Relaxed structures: Im-3m Nb(110) on Pnnm CrB4(001)

10 cells of Nb(110) on 3 of CrB4(001), with [3-31] along [110]; the film is strained by +1.3% and −1.0% in the plane and −0.1% along its normal. The learned potential PET-MAD placed the film on the substrate, for up to three pairs of terminations. DFT then relaxed up to 6 Å on each side of the interface, with the rest of the substrate held and the rest of the film rigid, and the same atoms of each slab alone.

The interface (B84Cr21Nb50), relaxed in r2SCAN+rVV10:
155
Lattice="4.7061 5.4516 0 -9.4122 5.4516 0 0 0 33.6" pbc="T T F"
B -0.994 1.749 6.978
B -3.705 3.704 6.974
B 1.001 3.704 6.974
Cr -9.411 5.452 7
Cr -4.705 5.452 7
Cr 0.002 5.452 7
B -5.7 7.2 6.978
B -0.994 7.201 6.978
B -3.705 9.155 6.974
B 0.652 2.087 7.053
B -5.357 3.367 7.055
B -0.65 3.367 7.055
B -4.054 7.538 7.053
B 0.652 7.538 7.053
B -5.357 8.819 7.055
B -7.791 4.74 8.225
B -3.084 4.74 8.225
B 1.622 4.74 8.225
B -6.33 6.162 8.219
B -1.624 6.162 8.219
B 3.082 6.162 8.219
Cr -2.351 2.726 8.307
B -5.988 4.471 8.253
B -1.282 4.471 8.253
B 3.425 4.471 8.253
B -8.129 6.433 8.253
B -3.423 6.433 8.253
B 1.283 6.433 8.253
Cr -7.057 8.177 8.307
Cr -2.351 8.177 8.307
Cr 0.001 0.001 9.713
B -1.078 1.735 9.699
B 0.756 2.022 9.698
B -5.462 3.431 9.699
B -0.756 3.431 9.699
B -3.627 3.717 9.699
B 1.079 3.717 9.699
Cr -4.705 5.452 9.713
Cr 0.001 5.453 9.713
B -5.784 7.187 9.699
B -1.078 7.187 9.699
B -3.95 7.473 9.698
B 0.756 7.473 9.698
B -5.462 8.882 9.699
B -3.627 9.169 9.699
Cr -2.353 2.726 11.106
Cr 2.353 2.726 11.106
B -5.998 4.47 11.106
B -1.292 4.47 11.106
B 3.414 4.47 11.106
B -7.827 4.734 11.106
B -3.121 4.734 11.106
B 1.585 4.734 11.106
B -6.291 6.169 11.106
B -1.585 6.169 11.106
B 3.121 6.169 11.106
B -8.12 6.434 11.106
B -3.414 6.434 11.106
B 1.292 6.434 11.106
Cr -2.353 8.177 11.106
Cr -0.002 0.007 12.524
B -5.47 3.447 12.5
B -0.77 3.45 12.532
B -3.642 3.707 12.516
B 1.071 3.705 12.549
Cr -4.709 5.455 12.497
Cr 0.005 5.453 12.511
B -1.059 7.184 12.518
B -3.939 7.448 12.53
B 0.791 7.44 12.533
B -5.487 8.909 12.544
B -3.656 9.163 12.521
B -1.064 1.736 12.56
B 0.784 1.997 12.561
B -5.777 7.193 12.552
Cr -2.339 2.719 13.937
B -6.037 4.487 13.886
B -1.311 4.482 13.932
B -7.822 4.744 13.945
B -3.118 4.732 13.937
Cr -2.353 8.163 13.868
B 3.416 4.468 13.989
B 1.579 4.711 14
B -6.301 6.169 14.01
B -1.601 6.174 13.978
B 3.139 6.179 14.043
B -8.143 6.447 14.039
B -3.422 6.426 13.986
B 1.314 6.413 13.986
Cr -7.058 8.171 13.972
B -5.417 3.361 15.04
B -3.735 3.663 15.237
Cr -4.721 5.355 15.245
B -3.587 9.13 15.242
B -0.883 3.54 15.319
Cr -0.014 5.442 15.267
B -5.309 8.805 15.29
Cr -4.705 10.821 15.345
B 1.026 3.692 15.354
B -1.064 7.203 15.385
B -3.932 7.429 15.398
B 0.739 7.443 15.373
B -1.087 1.818 15.522
B 0.878 1.937 15.542
B -5.749 7.15 15.521
Nb 2.687 3.259 17.138
Nb -2.673 3.205 17.194
Nb -5.581 3.294 17.287
Nb -7.414 5.971 17.28
Nb -1.871 6.042 17.349
Nb 0.015 3.319 17.429
Nb 0.999 6.041 17.421
Nb -4.68 6.16 17.531
Nb -3.813 8.797 17.451
Nb -0.86 0.622 17.569
Nb 1.006 1.938 19.735
Nb -1.862 1.95 19.715
Nb -6.551 4.666 19.718
Nb -0.915 4.712 19.727
Nb -5.647 7.424 19.717
Nb -2.746 7.396 19.744
Nb 0.041 7.431 19.691
Nb -3.703 4.651 19.771
Nb 1.9 4.653 19.778
Nb -4.669 10.125 19.776
Nb -0.912 0.588 22.026
Nb -5.619 3.314 22.026
Nb -2.795 3.314 22.026
Nb 0.029 3.314 22.026
Nb 2.853 3.314 22.026
Nb -7.501 6.04 22.026
Nb -4.677 6.04 22.026
Nb -1.854 6.04 22.026
Nb 0.97 6.04 22.026
Nb -3.736 8.766 22.026
Nb -1.852 1.952 24.368
Nb 0.971 1.952 24.368
Nb -6.559 4.678 24.368
Nb -3.735 4.678 24.368
Nb -0.911 4.678 24.368
Nb 1.913 4.678 24.368
Nb -5.617 7.404 24.368
Nb -2.794 7.404 24.368
Nb 0.03 7.404 24.368
Nb -4.676 10.13 24.368
Nb -0.91 0.589 26.59
Nb -5.616 3.315 26.59
Nb -2.793 3.315 26.59
Nb 0.031 3.315 26.59
Nb 2.855 3.315 26.59
Nb -7.499 6.041 26.59
Nb -4.675 6.041 26.59
Nb -1.851 6.041 26.59
Nb 0.972 6.041 26.59
Nb -3.734 8.766 26.59

The strained slab of Im-3m Nb(110) alone (Nb50), relaxed in r2SCAN+rVV10:
50
Lattice="4.7061 5.4516 0 -9.4122 5.4516 0 0 0 22.4" pbc="T T F"
Nb -0.801 0.644 6.642
Nb -5.507 3.37 6.642
Nb -2.683 3.37 6.642
Nb 0.141 3.37 6.642
Nb -7.389 6.095 6.642
Nb -4.565 6.095 6.642
Nb -1.742 6.095 6.642
Nb 1.082 6.095 6.642
Nb -6.448 8.821 6.642
Nb -3.624 8.821 6.642
Nb -1.742 2.007 8.876
Nb 1.082 2.007 8.876
Nb -6.448 4.733 8.876
Nb -3.624 4.733 8.876
Nb -0.8 4.732 8.876
Nb 2.023 4.732 8.876
Nb -5.506 7.458 8.876
Nb -2.683 7.458 8.876
Nb 0.141 7.458 8.876
Nb -4.565 10.184 8.876
Nb -0.8 0.644 11.198
Nb -5.506 3.37 11.198
Nb -2.683 3.37 11.198
Nb 0.141 3.37 11.198
Nb -7.389 6.096 11.198
Nb -4.565 6.096 11.198
Nb -1.741 6.096 11.198
Nb 1.082 6.096 11.198
Nb -6.447 8.821 11.198
Nb -3.624 8.821 11.198
Nb -1.74 2.008 13.54
Nb 1.084 2.008 13.54
Nb -6.446 4.734 13.54
Nb -3.623 4.734 13.54
Nb -0.799 4.734 13.54
Nb 2.025 4.734 13.54
Nb -5.505 7.459 13.54
Nb -2.681 7.459 13.54
Nb 0.142 7.459 13.54
Nb -4.564 10.185 13.54
Nb -0.798 0.645 15.761
Nb -5.504 3.37 15.761
Nb -2.68 3.37 15.761
Nb 0.143 3.37 15.761
Nb -7.386 6.096 15.761
Nb -4.563 6.096 15.761
Nb -1.739 6.096 15.761
Nb 1.085 6.096 15.761
Nb -6.445 8.822 15.761
Nb -3.621 8.822 15.761
